Relaxed point defects in CdCN2 (R-3m)

Each is one defect in a periodic cell, named by the atoms that it adds and removes. Nearby atoms may have rearranged, and its site needn't be the most stable one. Unless it was free, the lattice is the bulk crystal's, which may come from another functional.

One N vacancy (C16Cd16N31, charge -3), loosely relaxed in r2SCAN:
63
Lattice="7.0941 -4.0958 -4.8499 0 8.1915 -4.8499 7.0941 4.0958 4.8499" pbc="T T T"
C 3.599 6.08 -7.236
N 4.818 3.234 -6.267
N 6.839 6.636 -6.313
N 7.127 -0.181 -6.142
N 9.062 3.128 -6.085
N 10.709 6.17 -6.102
N 3.607 6.157 -6.012
Cd 5.362 -1.016 -4.857
Cd 10.626 2.081 -4.854
Cd 5.652 4.962 -4.862
Cd 3.563 2.043 -4.838
Cd 1.859 5.138 -4.839
Cd 10.658 8.104 -4.849
Cd 0.054 8.166 -4.828
Cd 3.576 8.152 -4.822
Cd 8.406 4.858 -4.464
Cd 6.929 2.143 -4.32
N 7.152 -2.079 -3.833
N 12.489 7.118 -3.788
N 3.643 4.12 -3.664
N 10.599 4.157 -3.66
N 1.806 7.156 -3.685
N 5.375 7.258 -3.617
N 8.854 7.291 -3.602
N 9.226 0.842 -3.544
N 4.622 0.615 -3.397
C 7.016 -1.805 -2.624
C 12.209 7.202 -2.58
C 3.592 4.113 -2.441
C 10.667 4.1 -2.439
C 1.894 7.183 -2.443
C 5.342 7.223 -2.4
C 8.844 7.251 -2.381
C 4.973 0.883 -2.266
C 9.112 0.942 -2.339
C 7.64 3.866 -2.173
N 1.822 0.965 -1.285
N 6.937 4.203 -1.267
N 7.16 10.235 -1.259
N 12.415 1.004 -1.223
N 3.544 4.112 -1.212
N 10.708 4.063 -1.209
N 5.314 7.176 -1.165
N 5.311 1.133 -1.106
N 8.962 1.054 -1.119
N 8.828 7.177 -1.15
Cd 1.79 3.073 -0.057
Cd 7.122 0.091 -0.011
Cd 9.011 3.046 0.04
Cd 5.269 3.107 0.023
Cd 7.07 6.211 -0.006
Cd 5.29 9.218 -0.04
N 3.509 2.008 1.147
N 7.124 2.16 1.138
N 8.745 5.097 1.116
N 7.108 8.279 1.118
N 10.696 1.897 1.237
N 5.348 5.157 1.172
C 8.827 5.076 2.347
C 7.118 8.144 2.35
C 3.56 2.045 2.383
C 7.145 2.105 2.37
C 5.335 5.128 2.405

One N vacancy (C16Cd16N31, charge -1), loosely relaxed in r2SCAN:
63
Lattice="7.0941 -4.0958 -4.8499 0 8.1915 -4.8499 7.0941 4.0958 4.8499" pbc="T T T"
C 7.082 0.133 -7.224
C 3.656 6.075 -7.233
N 5.038 2.915 -6.197
N 9.05 2.96 -6.164
N 10.667 6.153 -6.09
N 7.123 6.325 -6.143
N 7.093 0.182 -5.996
N 3.7 6.057 -6.006
Cd 8.839 -0.96 -4.856
Cd 12.351 5.118 -4.877
Cd 3.589 8.136 -4.864
Cd 10.615 8.139 -4.884
Cd 7.1 -4.086 -4.84
Cd 5.359 -0.986 -4.843
Cd 7.031 2.336 -4.801
Cd 5.528 4.92 -4.809
Cd 1.824 5.142 -4.843
Cd 8.445 4.886 -4.482
N 1.795 7.19 -3.762
N 12.42 7.17 -3.779
N 7.117 -2.036 -3.744
N 5.289 1.075 -3.64
N 8.831 1.11 -3.626
N 3.576 4.059 -3.642
N 10.559 4.112 -3.646
N 5.374 7.083 -3.626
N 8.85 7.113 -3.636
C 12.264 7.084 -2.554
C 7.125 -1.939 -2.506
C 1.89 7.121 -2.523
C 5.289 1.039 -2.413
C 8.866 1.078 -2.402
C 3.552 4.062 -2.414
C 10.624 4.055 -2.418
C 5.367 7.132 -2.402
C 8.832 7.193 -2.41
C 7.648 4.477 -2.035
N 1.78 1.037 -1.272
N 6.926 3.948 -1.269
N 5.298 1.007 -1.182
N 8.887 1.052 -1.167
N 12.427 1.056 -1.227
N 10.66 4.009 -1.189
N 3.534 4.07 -1.183
N 5.359 7.17 -1.168
N 8.807 7.24 -1.18
N 7.118 10.23 -1.219
Cd 7.097 0 0.001
Cd 3.554 6.142 -0.002
Cd 10.569 6.106 -0.016
Cd 5.234 3.017 0.06
Cd 8.937 2.996 0.08
Cd 7.071 6.25 0.079
N 8.794 5.077 1.119
N 3.46 1.997 1.156
N 7.086 2.048 1.172
N 10.711 1.996 1.234
N 5.323 5.111 1.163
N 7.074 8.281 1.244
C 3.518 2.027 2.395
C 7.103 2.042 2.409
C 5.328 5.133 2.4
C 8.834 5.106 2.36

One N vacancy (C16Cd16N31, charge -2, atomic moments summing to 0.6 μB), loosely relaxed in r2SCAN:
63
Lattice="7.0941 -4.0958 -4.8499 0 8.1915 -4.8499 7.0941 4.0958 4.8499" pbc="T T T"
C 7.092 0.08 -7.257
C 3.624 6.107 -7.247
N 9.036 2.943 -6.156
N 5.104 2.987 -6.154
N 6.865 6.474 -6.234
N 10.73 6.195 -6.11
N 7.101 0.097 -6.031
N 3.65 6.075 -6.021
Cd 1.835 5.129 -4.854
Cd 12.352 5.126 -4.882
Cd 3.57 8.141 -4.86
Cd 0.023 8.159 -4.854
Cd 5.376 -1.023 -4.843
Cd 5.588 4.987 -4.816
Cd 10.634 8.127 -4.838
Cd 7.057 2.232 -4.715
Cd 8.354 4.792 -4.186
N 7.143 -2.075 -3.794
N 1.79 7.168 -3.756
N 3.651 4.112 -3.667
N 10.562 4.119 -3.651
N 12.433 7.148 -3.747
N 5.21 0.995 -3.62
N 8.955 0.975 -3.623
N 5.356 7.201 -3.62
N 8.834 7.265 -3.6
C 7.02 -1.889 -2.568
C 1.88 7.103 -2.513
C 12.304 7.109 -2.516
C 5.228 1.022 -2.394
C 8.973 0.962 -2.401
C 12.4 1.044 -2.412
C 3.574 4.086 -2.441
C 10.683 4.072 -2.429
C 5.339 7.205 -2.396
C 8.832 7.252 -2.376
C 7.639 3.972 -1.93
N 1.786 0.981 -1.298
N 6.693 4.282 -1.265
N 7.131 10.201 -1.264
N 8.944 0.987 -1.167
N 12.423 1.013 -1.188
N 5.276 1.058 -1.166
N 10.762 4.044 -1.204
N 3.496 4.064 -1.215
N 5.322 7.201 -1.163
N 8.832 7.189 -1.143
Cd 7.101 0.044 -0.014
Cd 8.968 3.016 -0.041
Cd 1.76 3.071 -0.042
Cd 3.542 6.146 -0.012
Cd 10.611 6.128 -0.01
Cd 5.225 3.068 0.052
Cd 7.055 6.217 0.055
N 3.486 2.008 1.14
N 7.109 2.137 1.129
N 8.823 5.071 1.093
N 10.7 2.029 1.219
N 5.293 5.163 1.206
N 7.086 8.264 1.208
C 8.855 5.071 2.331
C 3.557 2.056 2.379
C 7.123 2.073 2.363

One Cd vacancy (C16Cd15N32, charge -2), loosely relaxed in r2SCAN:
63
Lattice="7.0941 -4.0958 -4.8499 0 8.1915 -4.8499 7.0941 4.0958 4.8499" pbc="T T T"
N 7.096 0.02 -6.05
N 3.562 6.134 -6.05
N 10.626 6.135 -6.05
N 5.334 3.081 -5.998
N 8.856 3.081 -5.997
N 7.095 6.135 -5.997
Cd 5.345 -1.056 -4.853
Cd 7.095 2.051 -4.859
Cd 5.323 5.119 -4.86
Cd 8.871 5.118 -4.859
Cd 1.759 5.155 -4.851
Cd 8.844 -1.057 -4.849
Cd 10.641 2.048 -4.847
Cd 12.431 5.159 -4.849
N 5.319 1.027 -3.658
N 8.874 1.029 -3.656
N 3.549 4.094 -3.657
N 7.097 4.099 -3.656
N 10.643 4.096 -3.655
N 5.33 7.177 -3.659
N 8.865 7.178 -3.657
N 7.095 -1.789 -3.587
N 1.992 7.041 -3.588
N 12.208 7.047 -3.59
C 1.869 1.079 -2.472
C 12.319 1.082 -2.471
C 7.097 10.125 -2.474
C 3.549 -2.047 -2.428
C 7.095 -1.929 -2.384
C 5.323 1.024 -2.429
C 8.868 1.025 -2.427
C 0.002 4.097 -2.428
C 3.547 4.098 -2.428
C 7.096 4.098 -2.428
C 10.642 4.098 -2.426
C 1.871 7.112 -2.385
C 12.323 7.115 -2.386
C 5.324 7.17 -2.43
C 8.868 7.17 -2.428
N 1.982 1.145 -1.267
N 12.202 1.15 -1.267
N 7.097 9.977 -1.272
N 5.326 1.019 -1.199
N 8.863 1.019 -1.198
N 3.544 4.102 -1.199
N 7.095 4.098 -1.201
N 10.643 4.101 -1.197
N 5.316 7.164 -1.2
N 8.873 7.163 -1.198
Cd 3.505 0.005 -0.003
Cd 7.095 0.009 -0.002
Cd 10.689 0.003 -0.006
Cd 5.327 3.077 0.01
Cd 8.866 3.08 0.006
Cd 7.095 6.131 0.012
Cd 10.643 6.138 -0.001
N 7.097 2.066 1.139
N 5.332 5.116 1.141
N 8.859 5.114 1.14
N 3.563 2.059 1.194
N 10.63 2.059 1.194
N 7.097 8.175 1.194
C 3.547 2.05 2.422

One C vacancy (C15Cd16N32, charge -4), loosely relaxed in r2SCAN:
63
Lattice="7.0941 -4.0958 -4.8499 0 8.1915 -4.8499 7.0941 4.0958 4.8499" pbc="T T T"
N 5.062 2.909 -6.185
N 9.126 2.907 -6.185
N 7.093 6.461 -6.196
N 7.094 0.122 -6.052
N 3.649 6.077 -6.053
N 10.538 6.076 -6.053
Cd 5.316 -1.005 -4.853
Cd 8.873 -1.005 -4.853
Cd 3.549 2.049 -4.853
Cd 7.095 2.158 -4.795
Cd 5.409 5.074 -4.808
Cd 8.779 5.073 -4.806
N 7.098 4.114 -4.011
N 7.095 -2.029 -3.776
N 1.793 7.161 -3.767
N 12.397 7.16 -3.768
N 5.321 0.959 -3.652
N 8.87 0.959 -3.651
N 3.486 4.132 -3.652
N 10.705 4.133 -3.651
N 5.256 7.212 -3.653
N 8.935 7.211 -3.652
C 7.094 -1.842 -2.548
C 1.944 7.064 -2.538
C 12.245 7.065 -2.539
C 3.547 -2.047 -2.427
C 5.281 0.961 -2.426
C 8.907 0.961 -2.425
C 0.001 4.096 -2.426
C 3.475 4.095 -2.426
C 10.714 4.097 -2.425
C 5.283 7.232 -2.427
C 8.907 7.231 -2.426
C 1.944 1.129 -2.312
C 12.246 1.129 -2.313
C 7.095 10.035 -2.305
N 5.254 0.981 -1.2
N 8.933 0.981 -1.199
N 3.484 4.059 -1.2
N 10.703 4.06 -1.199
N 5.32 7.234 -1.2
N 8.868 7.233 -1.2
N 1.792 1.033 -1.084
N 12.396 1.033 -1.084
N 7.095 10.221 -1.076
N 7.095 4.076 -0.841
Cd 7.095 6.033 -0.058
Cd 0 -0.001 0
Cd 3.562 -0.001 0
Cd 7.094 0 -0.001
Cd 10.628 0 -0.001
Cd 5.409 3.12 -0.045
Cd 8.779 3.12 -0.045
Cd 3.546 6.145 -0.003
Cd 5.316 9.199 0.001
Cd 8.874 9.199 0.002
N 3.65 2.116 1.2
N 10.539 2.117 1.199
N 7.095 8.069 1.2
N 7.097 1.731 1.343
N 5.065 5.287 1.333
N 9.127 5.285 1.334
C 3.547 2.048 2.423

One C vacancy (C15Cd16N32, charge -3, atomic moments summing to 0.7 μB), relaxed in r2SCAN:
63
Lattice="7.0941 -4.0958 -4.8499 0 8.1915 -4.8499 7.0941 4.0958 4.8499" pbc="T T T"
N 5.175 2.982 -6.12
N 9.012 2.981 -6.118
N 7.093 6.318 -6.12
N 7.095 0.097 -6.048
N 3.629 6.093 -6.049
N 10.558 6.091 -6.048
Cd 5.324 -1.028 -4.852
Cd 3.546 2.048 -4.85
Cd 1.771 5.124 -4.85
Cd 7.095 2.144 -4.7
Cd 5.402 5.074 -4.71
Cd 8.79 5.075 -4.708
N 7.101 4.102 -3.828
N 7.095 -2.05 -3.717
N 5.295 0.955 -3.654
N 8.895 0.956 -3.652
N 3.473 4.112 -3.654
N 1.771 7.173 -3.715
N 5.272 7.23 -3.654
N 8.921 7.23 -3.651
N 12.419 7.172 -3.717
N 10.719 4.113 -3.65
C 7.094 -1.947 -2.482
C 1.857 7.118 -2.48
C 12.331 7.118 -2.482
C 3.548 -2.047 -2.427
C 5.278 0.952 -2.427
C 8.91 0.953 -2.425
C 1.858 1.075 -2.372
C 12.332 1.075 -2.373
C 0.001 4.097 -2.425
C 3.465 4.096 -2.428
C 10.724 4.097 -2.423
C 5.28 7.239 -2.427
C 8.911 7.24 -2.425
C 7.095 10.14 -2.37
N 5.268 0.961 -1.201
N 8.917 0.963 -1.199
N 3.47 4.079 -1.201
N 10.716 4.081 -1.197
N 5.294 7.237 -1.2
N 8.894 7.237 -1.198
N 1.771 1.02 -1.136
N 12.418 1.02 -1.138
N 7.094 10.244 -1.135
N 7.095 4.089 -1.026
Cd 7.095 6.049 -0.152
Cd 5.4 3.115 -0.143
Cd 8.785 3.119 -0.144
Cd 0 0.001 0
Cd 3.541 0 -0.001
Cd 7.094 0.001 -0.002
Cd 10.649 0.001 -0.001
Cd 1.771 3.069 -0.002
Cd 3.549 6.144 0.001
Cd 5.325 9.22 -0.001
N 3.63 2.102 1.197
N 10.561 2.101 1.196
N 7.095 8.096 1.197
N 7.096 1.875 1.269
N 5.177 5.212 1.265
N 9.015 5.211 1.267
C 3.547 2.049 2.425

One interstitial N atom (C16Cd16N33, charge +1), loosely relaxed in r2SCAN:
65
Lattice="7.0941 -4.0958 -4.8499 0 8.1915 -4.8499 7.0941 4.0958 4.8499" pbc="T T T"
C 5.353 3.097 -7.243
C 8.837 3.096 -7.243
N 7.093 -0.165 -6.101
N 7.093 6.145 -6.06
N 3.512 6.179 -6.07
N 10.678 6.183 -6.069
N 5.391 3.109 -6.006
N 8.798 3.108 -6.007
Cd 7.095 1.797 -5.071
Cd 5.248 5.211 -4.96
Cd 8.943 5.212 -4.96
Cd 3.558 2.06 -4.857
Cd 10.63 2.061 -4.854
Cd 1.778 5.134 -4.843
Cd 12.411 5.135 -4.844
N 7.095 -2.045 -3.67
N 5.278 0.945 -3.685
N 8.913 0.941 -3.685
N 3.612 4.15 -3.684
N 10.581 4.15 -3.686
N 5.307 7.188 -3.678
N 8.885 7.189 -3.676
N 1.779 7.179 -3.62
N 12.413 7.18 -3.619
N 7.096 4.599 -3.527
N 7.1 3.249 -3.3
C 5.309 0.995 -2.455
C 8.879 0.992 -2.455
C 10.59 4.122 -2.452
C 7.094 -2.043 -2.445
C 1.8 1.025 -2.414
C 12.39 1.024 -2.415
C 3.6 4.123 -2.45
C 5.291 7.193 -2.445
C 8.899 7.194 -2.442
C 7.095 10.227 -2.394
C 7.095 4.09 -2.221
N 1.777 0.996 -1.18
N 12.411 0.995 -1.181
N 5.341 1.054 -1.226
N 8.844 1.053 -1.227
N 3.583 4.092 -1.223
N 10.604 4.091 -1.224
N 5.28 7.197 -1.217
N 8.908 7.199 -1.215
N 7.094 10.24 -1.163
N 7.092 4.227 -0.992
Cd 3.552 0.025 -0.013
Cd 7.095 0.024 -0.011
Cd 10.637 0.027 -0.012
Cd 1.814 3.027 -0.033
Cd 12.374 3.027 -0.034
Cd 5.332 3.075 0.049
Cd 8.858 3.075 0.047
Cd 7.094 6.221 0.016
N 7.095 8.195 1.149
N 7.095 2.025 1.227
N 3.577 2.053 1.176
N 10.614 2.053 1.175
N 5.278 5.145 1.209
N 8.913 5.146 1.211
C 3.579 2.07 2.402
C 10.611 2.068 2.401
C 7.094 8.111 2.372
Cd 7.094 4.091 4.838

One interstitial N atom (C16Cd16N33, charge +3), loosely relaxed in r2SCAN:
65
Lattice="7.0941 -4.0958 -4.8499 0 8.1915 -4.8499 7.0941 4.0958 4.8499" pbc="T T T"
N 5.237 2.945 -6.127
N 8.887 2.979 -6.085
N 3.475 6.214 -6.075
N 7.065 6.195 -6.053
N 7.107 -0.079 -6.048
N 10.616 6.139 -6.049
Cd 7.086 1.942 -5.052
Cd 5.166 5.176 -5.063
Cd 5.327 -1.022 -4.857
Cd 8.914 5.157 -4.946
N 6.995 4.109 -4.233
N 7.097 -2.038 -3.665
N 5.368 1.073 -3.676
N 8.829 1.093 -3.67
N 10.557 4.133 -3.659
N 3.548 4.157 -3.7
N 1.761 7.202 -3.691
N 5.309 7.178 -3.66
N 12.4 7.188 -3.731
N 8.834 7.17 -3.636
N 6.651 4.055 -3.041
C 3.595 4.122 -2.467
C 1.77 7.133 -2.466
C 12.367 7.107 -2.506
C 7.084 -2.027 -2.438
C 10.603 -2.047 -2.428
C 12.4 1.044 -2.407
C 1.82 1.069 -2.358
C 5.358 1.074 -2.443
C 8.838 1.053 -2.437
C 10.586 4.092 -2.423
C 14.174 4.104 -2.425
C 5.329 7.151 -2.43
C 8.825 7.152 -2.406
C 7.086 10.236 -2.418
C 7.172 4.103 -1.902
N 8.851 1.015 -1.206
N 12.406 0.996 -1.18
N 5.337 1.072 -1.211
N 3.625 4.082 -1.236
N 10.624 4.053 -1.195
N 5.348 7.122 -1.196
N 8.828 7.134 -1.172
N 7.074 10.241 -1.19
N 1.772 1.017 -1.128
N 7.229 4.171 -0.707
Cd 3.557 0.026 0.007
Cd 7.08 0.013 0.007
Cd 10.608 -0.017 -0.03
Cd 1.799 3.103 -0.004
Cd 10.623 6.141 0.003
Cd 3.541 6.152 -0.021
Cd 5.282 9.201 -0.035
Cd 8.841 9.232 -0.013
Cd 5.251 3.054 0.126
Cd 8.996 3.01 0.177
Cd 7.111 6.285 0.182
N 7.092 2.031 1.199
N 10.724 1.998 1.177
N 3.507 2.055 1.194
N 5.287 5.186 1.211
N 7.054 8.289 1.202
N 8.959 5.206 1.267
C 10.649 2.059 2.401
Cd 7.096 4.104 4.826

One interstitial N atom (C16Cd16N33, charge -1), loosely relaxed in r2SCAN:
65
Lattice="7.0941 -4.0958 -4.8499 0 8.1915 -4.8499 7.0941 4.0958 4.8499" pbc="T T T"
N 5.109 2.964 -6.183
N 9.034 2.973 -6.172
N 7.075 6.358 -6.172
N 7.086 0.014 -6.058
N 3.546 6.145 -6.056
N 10.597 6.133 -6.052
Cd 7.08 2.013 -5.009
Cd 5.269 5.144 -4.997
Cd 8.879 5.141 -4.968
Cd 8.874 -0.99 -4.859
Cd 10.633 2.056 -4.857
Cd 12.383 5.105 -4.865
N 7.065 4.088 -4.33
N 7.09 -2.022 -3.767
N 1.785 7.171 -3.767
N 12.384 7.166 -3.775
N 5.342 1.033 -3.658
N 8.826 1.039 -3.659
N 3.551 4.129 -3.657
N 10.61 4.127 -3.651
N 5.301 7.148 -3.659
N 8.865 7.149 -3.652
N 7.015 4.042 -3.016
C 7.083 -1.913 -2.537
C 1.875 7.112 -2.538
C 12.28 7.105 -2.547
C 10.615 -2.049 -2.428
C 1.857 1.085 -2.351
C 5.321 1.059 -2.429
C 8.848 1.057 -2.43
C 12.315 1.087 -2.352
C 3.563 4.099 -2.428
C 10.607 4.095 -2.422
C 14.177 4.112 -2.434
C 5.327 7.158 -2.43
C 8.837 7.161 -2.423
C 7.088 10.141 -2.351
C 7.079 4.103 -1.857
N 5.296 1.078 -1.198
N 8.873 1.069 -1.199
N 3.567 4.069 -1.197
N 10.61 4.064 -1.192
N 5.35 7.173 -1.199
N 8.813 7.177 -1.192
N 1.785 1.041 -1.123
N 12.387 1.039 -1.125
N 7.083 10.228 -1.124
N 7.089 4.11 -0.591
Cd 3.569 0.008 -0.011
Cd 7.083 0.009 -0.008
Cd 10.598 0.003 -0.014
Cd 14.18 0.009 -0.005
Cd 12.396 3.101 -0.005
Cd 10.626 6.149 0
Cd 8.872 9.206 -0.008
Cd 5.277 3.062 0.137
Cd 8.897 3.058 0.128
Cd 7.083 6.2 0.129
N 3.542 2.059 1.196
N 10.633 2.051 1.192
N 7.08 8.208 1.19
N 7.091 1.89 1.278
N 5.171 5.217 1.277
N 9 5.211 1.279
C 10.637 2.05 2.417

One interstitial N atom (C16Cd16N33, charge -3), loosely relaxed in r2SCAN:
65
Lattice="7.0941 -4.0958 -4.8499 0 8.1915 -4.8499 7.0941 4.0958 4.8499" pbc="T T T"
C 5.313 3.195 -7.143
N 8.842 3.063 -6.085
N 3.608 6.234 -6.06
N 7.052 6.221 -6.05
N 7.17 0.024 -6.008
N 10.867 6.183 -6.005
N 5.31 3.117 -5.907
Cd 9.027 5.229 -5.225
Cd 10.614 2.086 -4.881
Cd 7.115 2.095 -4.828
Cd 5.323 5.168 -4.797
Cd 8.892 -1.046 -4.672
Cd 12.415 5.172 -4.746
Cd 7.124 8.292 -4.726
N 6.959 -2.049 -3.656
N 5.305 1.055 -3.707
N 8.86 1.099 -3.659
N 3.442 4.16 -3.683
N 8.963 7.041 -3.696
N 1.716 7.079 -3.691
N 5.315 7.156 -3.662
N 7.134 4.142 -3.632
N 10.648 4.084 -3.635
N 12.41 7.349 -3.506
C 5.324 1.004 -2.474
C 12.406 1.142 -2.485
C 3.479 4.132 -2.458
C 1.73 7.112 -2.475
C 8.916 7.077 -2.48
C 3.655 -1.997 -2.441
C 6.997 -2.008 -2.432
C 8.915 1.074 -2.426
C 0.035 4.085 -2.394
C 7.107 4.096 -2.409
C 10.594 4.094 -2.41
C 5.315 7.135 -2.432
C 6.655 10.216 -2.419
N 5.341 0.963 -1.252
N 12.422 1.137 -1.256
N 8.96 1.04 -1.206
N 1.702 1.059 -1.199
N 3.517 4.109 -1.223
N 7.081 4.058 -1.172
N 10.546 4.11 -1.176
N 5.315 7.116 -1.207
N 8.866 7.132 -1.243
N 6.898 10.285 -1.087
Cd 8.746 9.308 -0.381
Cd 10.705 -0.032 -0.079
Cd 5.272 3.053 -0.107
Cd 12.405 3.135 -0.073
Cd 7.101 6.152 -0.034
Cd 10.597 6.171 0.006
Cd 3.53 0.097 0.102
Cd 8.803 3.012 0.188
N 5.297 5.247 1.14
N 10.782 2.055 1.184
N 8.863 5.171 1.196
N 7.081 8.154 1.233
N 3.156 1.848 1.414
N 7.617 1.743 1.536
N 5.381 2.216 1.886
C 4.075 2.058 2.376
C 8.825 5.167 2.43
Cd 7.038 4.066 4.78

One interstitial N atom (C16Cd16N33, charge -2, atomic moments summing to 0.7 μB), loosely relaxed in r2SCAN:
65
Lattice="7.0941 -4.0958 -4.8499 0 8.1915 -4.8499 7.0941 4.0958 4.8499" pbc="T T T"
C 5.299 3.167 -7.154
N 8.854 3.063 -6.087
N 3.584 6.183 -6.071
N 7.064 6.221 -6.056
N 7.124 0.032 -6.024
N 10.808 6.157 -6.031
N 5.314 3.107 -5.917
Cd 8.965 5.19 -5.117
Cd 10.617 2.064 -4.879
Cd 3.514 2.093 -4.83
Cd 7.109 2.094 -4.829
Cd 12.416 5.149 -4.752
Cd 5.321 5.166 -4.81
Cd 3.51 8.227 -4.765
Cd 8.876 -1.02 -4.737
N 7.02 -2.051 -3.665
N 5.31 1.053 -3.661
N 8.858 1.084 -3.662
N 7.149 4.16 -3.652
N 1.716 7.104 -3.695
N 8.95 7.068 -3.701
N 5.3 7.175 -3.665
N 10.643 4.095 -3.633
N 3.487 4.156 -3.649
N 12.382 7.307 -3.52
C 3.645 -2.029 -2.452
C 1.737 7.122 -2.475
C 8.914 7.095 -2.482
C 7.033 -2.009 -2.437
C 5.285 1.016 -2.43
C 1.771 1.065 -2.39
C 8.906 1.057 -2.428
C 0.017 4.098 -2.41
C 3.515 4.101 -2.427
C 7.137 4.123 -2.427
C 10.606 4.103 -2.404
C 5.304 7.147 -2.432
N 12.417 1.113 -1.258
N 1.76 1.046 -1.163
N 5.267 0.992 -1.202
N 8.944 1.025 -1.207
N 3.546 4.055 -1.187
N 7.123 4.092 -1.191
N 10.579 4.116 -1.172
N 5.313 7.118 -1.209
N 8.873 7.146 -1.246
N 6.859 10.274 -1.122
Cd 8.715 9.323 -0.386
Cd 10.691 -0.024 -0.069
Cd 5.362 3.106 -0.143
Cd 12.421 3.121 -0.051
Cd 7.117 6.172 -0.021
Cd 7.119 0.112 0.104
Cd 8.837 3.025 0.169
N 5.321 5.244 1.135
N 10.782 2.041 1.174
N 8.873 5.172 1.229
N 7.088 8.171 1.216
N 7.575 1.781 1.485
N 3.146 1.85 1.454
N 5.337 2.255 1.872
C 6.635 2.043 2.39
C 4.091 2.074 2.39
C 5.322 5.224 2.362
Cd 7.023 4.058 4.781

One interstitial Cd atom (C16Cd17N32, charge +2), loosely relaxed in r2SCAN:
65
Lattice="7.0941 -4.0958 -4.8499 0 8.1915 -4.8499 7.0941 4.0958 4.8499" pbc="T T T"
Cd 8.858 5.122 -8.464
C 5.359 3.09 -7.289
C 8.876 2.932 -7.163
C 6.987 6.234 -7.158
C 10.751 6.219 -7.165
N 6.996 0.032 -6.074
N 5.35 3.084 -6.063
N 3.53 6.027 -6.079
N 8.87 3.017 -5.944
N 7.053 6.171 -5.94
N 10.686 6.171 -5.946
Cd 7.059 2.082 -4.8
Cd 10.68 2.08 -4.797
Cd 5.33 5.075 -4.804
Cd 12.407 5.076 -4.802
Cd 7.142 8.205 -4.795
Cd 10.6 8.209 -4.797
Cd 8.87 5.125 -4.691
N 5.311 1.048 -3.681
N 8.87 1.047 -3.665
N 3.561 4.077 -3.677
N 5.318 7.17 -3.669
N 12.432 7.176 -3.672
N 6.98 -1.931 -3.552
N 7.097 4.1 -3.611
N 10.648 4.103 -3.611
N 1.788 7.014 -3.558
N 8.874 7.173 -3.603
C 5.351 1.071 -2.459
C 12.384 1.071 -2.461
C 3.601 4.098 -2.454
C 14.135 4.101 -2.456
C 7.113 10.179 -2.463
C 10.623 10.184 -2.46
C 8.868 1.003 -2.433
C 7.116 4.108 -2.382
C 10.625 4.111 -2.381
C 8.871 7.141 -2.375
C 5.292 7.182 -2.436
C 1.772 1.016 -2.325
N 8.866 0.991 -1.208
N 5.394 1.09 -1.227
N 12.338 1.094 -1.229
N 3.642 4.125 -1.222
N 7.135 4.117 -1.154
N 10.601 4.119 -1.154
N 5.294 7.178 -1.211
N 7.111 10.115 -1.231
N 1.768 1.002 -1.078
N 8.868 7.108 -1.147
Cd 3.809 -0.17 -0.285
Cd 1.773 3.387 -0.263
Cd 5.363 3.097 -0.016
Cd 8.87 3.07 -0.009
Cd 12.37 3.096 -0.014
Cd 7.095 6.143 -0.011
Cd 10.642 6.145 -0.011
Cd 8.871 9.156 -0.018
N 7.11 2.052 1.166
N 10.625 2.054 1.168
N 5.333 5.139 1.167
N 7.085 8.173 1.171
N 3.664 2.136 1.29
N 8.871 5.124 1.309
Cd 6.83 3.929 4.546

One interstitial Cd atom (C16Cd17N32, charge +1, atomic moments summing to 0.6 μB), relaxed in r2SCAN:
65
Lattice="7.0941 -4.0958 -4.8499 0 8.1915 -4.8499 7.0941 4.0958 4.8499" pbc="T T T"
Cd 8.87 5.111 -7.453
C 5.366 3.097 -7.234
N 7.037 -0.058 -6.068
N 8.868 2.482 -6.121
N 3.477 6.118 -6.071
N 6.611 6.426 -6.109
N 11.121 6.424 -6.105
N 5.341 3.081 -6.004
Cd 3.545 2.046 -4.848
Cd 7.061 1.998 -4.797
Cd 5.262 5.117 -4.799
Cd 8.871 5.132 -4.648
N 7.049 -2.016 -3.667
N 5.299 1.004 -3.673
N 3.521 4.087 -3.673
N 7.095 4.099 -3.685
N 10.644 4.097 -3.685
N 1.775 7.114 -3.672
N 8.869 7.183 -3.678
N 8.87 0.969 -3.613
N 5.27 7.201 -3.615
N 12.472 7.202 -3.613
C 6.76 -1.848 -2.463
C 1.775 6.765 -2.471
C 1.777 1.025 -2.378
C 8.869 0.979 -2.384
C 5.299 1.05 -2.444
C 3.563 4.062 -2.444
C 7.122 4.113 -2.449
C 10.616 4.111 -2.449
C 8.868 7.14 -2.443
C 5.279 7.192 -2.385
N 8.868 1.005 -1.154
N 5.3 1.097 -1.219
N 12.435 1.097 -1.218
N 3.604 4.039 -1.219
N 7.14 4.121 -1.225
N 10.596 4.12 -1.225
N 8.867 7.109 -1.219
N 5.303 7.175 -1.155
N 7.165 10.215 -1.22
N 1.776 1.024 -1.139
Cd 3.622 -0.044 -0.123
Cd 5.366 3.098 -0.061
Cd 12.371 3.098 -0.062
Cd 1.775 3.16 -0.123
Cd 8.869 9.162 -0.064
Cd 8.868 3.08 0.002
Cd 7.099 6.14 0.003
Cd 7.066 0.06 0.053
Cd 10.672 0.059 0.054
Cd 3.583 6.093 0.052
Cd 5.383 9.213 0.051
N 3.597 2.082 1.185
N 7.089 2.085 1.175
N 10.652 2.084 1.175
N 5.346 5.101 1.177
N 8.872 5.123 1.246
N 7.124 8.183 1.177
C 7.127 2.054 2.404
C 10.611 2.053 2.404
C 3.883 2.248 2.39
C 5.345 5.147 2.407
C 7.08 8.158 2.407
Cd 7.023 4.051 4.727
